Relaxed structures: R-3m SrCN2(01-12) on I4/mmm XeF2(101)

3 cells of SrCN2(01-12) on 4 of XeF2(101), with [2-1-10] along [010]; the film is strained by +4.1% and −1.9% in the plane and +0.9% along its normal. The learned potential PET-MAD placed the film on the substrate, for up to three pairs of terminations. DFT then relaxed up to 6 Å on each side of the interface, with the rest of the substrate held and the rest of the film rigid, and the same atoms of each slab alone.

The interface (18 C, 48 F, 36 N, 18 Sr and 24 Xe atoms), relaxed in r2SCAN+rVV10:
144
Lattice="4.1127 0 0 0 16.2856 0 0 0 51.84" pbc="T T F"
F 2.031 3.409 6.618
F 4.088 7.48 6.618
F 2.031 11.552 6.618
F 4.088 15.623 6.618
Xe 2.036 1.685 7.675
Xe 4.092 5.757 7.675
Xe 2.036 9.828 7.675
Xe 4.092 13.899 7.675
F 4.098 4.013 8.716
F 2.041 8.084 8.716
F 4.098 12.156 8.716
F 2.041 16.227 8.716
F 4.107 1.534 10.232
F 2.05 5.605 10.232
F 4.107 9.677 10.232
F 2.05 13.748 10.232
Xe 2.052 3.882 11.304
Xe 4.108 7.954 11.304
Xe 2.052 12.025 11.304
Xe 4.108 16.097 11.304
F 2.056 2.16 12.368
F 0 6.231 12.368
F 2.056 10.303 12.368
F 0 14.374 12.368
F 0 3.657 13.875
F 2.056 7.728 13.875
F 0 11.8 13.875
F 2.056 15.871 13.875
Xe 0 1.911 14.896
Xe 2.056 5.983 14.896
Xe 0 10.054 14.896
Xe 2.056 14.126 14.896
F 0 0.166 15.918
F 2.056 4.237 15.918
F 0 8.309 15.918
F 2.056 12.38 15.918
F 2.056 1.663 17.424
F 0 5.734 17.424
F 2.056 9.806 17.424
F 0 13.877 17.424
Xe 0 3.989 18.446
Xe 2.056 8.06 18.446
Xe 0 12.131 18.446
Xe 2.056 16.203 18.446
F 0 2.243 19.467
F 2.056 6.314 19.467
F 0 10.386 19.467
F 2.056 14.457 19.467
F 2.056 3.74 20.974
F 0 7.811 20.974
F 2.056 11.883 20.974
F 0 15.954 20.974
Xe 2.053 2.002 21.982
Xe 4.096 6.102 22.032
Xe 4.109 14.242 22.038
Xe 2.062 10.177 22.06
F 2.05 0.266 23.007
F 4.079 4.382 23.079
F 2.072 8.464 23.124
F 4.103 12.532 23.108
F 0.02 1.805 24.358
F 1.95 5.942 24.708
F 1.935 14.139 24.706
F 0.077 9.858 24.779
Xe 4.052 0.171 25.533
Xe 1.985 4.103 25.558
Xe 4.046 8.155 25.84
Xe 2.123 12.409 25.78
F 2.056 2.248 26.305
F 3.917 14.878 26.841
F 3.885 6.393 26.935
F 2.359 10.641 26.863
N 1.546 3.549 28.863
N 1.176 8.871 28.924
C 1.53 2.383 29.236
Sr 3.611 5.075 29.193
Sr 3.264 10.379 29.239
N 1.56 14.352 29.221
C 1.381 7.734 29.321
Sr 3.587 15.851 29.286
C 1.376 13.163 29.419
N 1.515 1.208 29.625
N 1.192 11.959 29.641
N 1.585 6.587 29.729
N 3.565 4.859 31.785
N 3.352 10.283 31.832
N 3.54 15.744 31.862
Sr 1.473 1.047 32.27
C 3.543 3.751 32.315
Sr 1.495 6.437 32.291
C 3.449 9.167 32.341
Sr 1.325 11.885 32.277
C 3.468 14.618 32.35
N 3.52 2.639 32.847
N 3.547 8.049 32.849
N 3.396 13.488 32.837
N 1.43 0.653 34.835
N 1.43 6.082 34.835
N 1.43 11.511 34.835
Sr 3.486 2.296 35.431
C 1.432 5.011 35.433
Sr 3.486 7.724 35.431
C 1.432 10.44 35.433
Sr 3.486 13.153 35.431
C 1.432 15.868 35.433
N 1.433 3.94 36.03
N 1.433 9.368 36.03
N 1.433 14.797 36.03
N 3.487 2.038 37.982
N 3.487 7.467 37.982
N 3.487 12.895 37.982
C 3.488 0.967 38.58
Sr 1.43 3.681 38.578
C 3.488 6.396 38.58
Sr 1.43 9.109 38.578
C 3.488 11.825 38.58
Sr 1.43 14.538 38.578
N 3.49 5.325 39.177
N 3.49 10.753 39.177
N 3.49 16.182 39.177
N 1.428 3.36 41.182
N 1.428 8.789 41.182
N 1.428 14.217 41.182
C 1.428 2.245 41.699
C 1.428 7.674 41.699
C 1.428 13.103 41.699
Sr 3.485 4.959 41.757
Sr 3.485 10.387 41.757
Sr 3.485 15.816 41.757
N 1.43 1.131 42.215
N 1.43 6.56 42.215
N 1.43 11.988 42.215
N 3.485 4.795 44.4
N 3.485 10.224 44.4
N 3.485 15.652 44.4
Sr 1.429 0.978 44.764
C 3.485 3.62 44.8
Sr 1.429 6.407 44.764
C 3.485 9.049 44.8
Sr 1.429 11.835 44.764
C 3.485 14.477 44.8
N 3.484 2.459 45.172
N 3.484 7.887 45.172
N 3.484 13.316 45.172

The strained slab of R-3m SrCN2(01-12) alone (18 C, 36 N and 18 Sr atoms), relaxed in r2SCAN+rVV10:
72
Lattice="4.1127 0 0 0 16.2856 0 0 0 30.24" pbc="T T F"
N 1.414 3.501 6.993
N 1.415 8.93 6.992
N 1.416 14.358 6.992
C 1.415 2.336 7.362
Sr 3.471 4.984 7.378
C 1.415 7.765 7.362
Sr 3.472 10.412 7.378
C 1.416 13.193 7.362
Sr 3.472 15.841 7.378
N 1.416 1.156 7.744
N 1.415 6.585 7.745
N 1.416 12.013 7.745
N 3.47 4.864 9.924
N 3.47 10.292 9.924
N 3.471 15.721 9.924
Sr 1.414 1.034 10.375
C 3.47 3.744 10.436
Sr 1.414 6.463 10.376
C 3.47 9.173 10.436
Sr 1.414 11.892 10.375
C 3.47 14.601 10.436
N 3.47 2.623 10.943
N 3.47 8.052 10.943
N 3.47 13.48 10.943
N 1.414 0.667 12.943
N 1.414 6.096 12.943
N 1.414 11.524 12.943
Sr 3.47 2.31 13.54
C 1.415 5.025 13.541
Sr 3.47 7.738 13.54
C 1.415 10.454 13.541
Sr 3.47 13.167 13.54
C 1.415 15.882 13.541
N 1.417 3.954 14.138
N 1.417 9.382 14.138
N 1.417 14.811 14.138
N 3.47 2.052 16.09
N 3.47 7.481 16.09
N 3.47 12.909 16.09
C 3.471 0.981 16.689
Sr 1.414 3.695 16.687
C 3.471 6.41 16.689
Sr 1.414 9.123 16.687
C 3.471 11.838 16.689
Sr 1.414 14.552 16.687
N 3.473 5.339 17.286
N 3.473 10.767 17.286
N 3.473 16.196 17.286
N 1.411 3.374 19.29
N 1.411 8.803 19.29
N 1.411 14.232 19.29
C 1.412 2.26 19.807
C 1.412 7.688 19.807
C 1.412 13.117 19.807
Sr 3.469 4.973 19.865
Sr 3.469 10.401 19.865
Sr 3.469 15.83 19.865
N 1.413 1.145 20.324
N 1.413 6.574 20.324
N 1.413 12.002 20.324
N 3.468 4.809 22.509
N 3.468 10.238 22.509
N 3.468 15.666 22.509
Sr 1.412 0.992 22.873
C 3.469 3.634 22.909
Sr 1.412 6.421 22.873
C 3.469 9.063 22.909
Sr 1.412 11.849 22.873
C 3.469 14.491 22.909
N 3.467 2.473 23.28
N 3.467 7.901 23.28
N 3.467 13.33 23.28
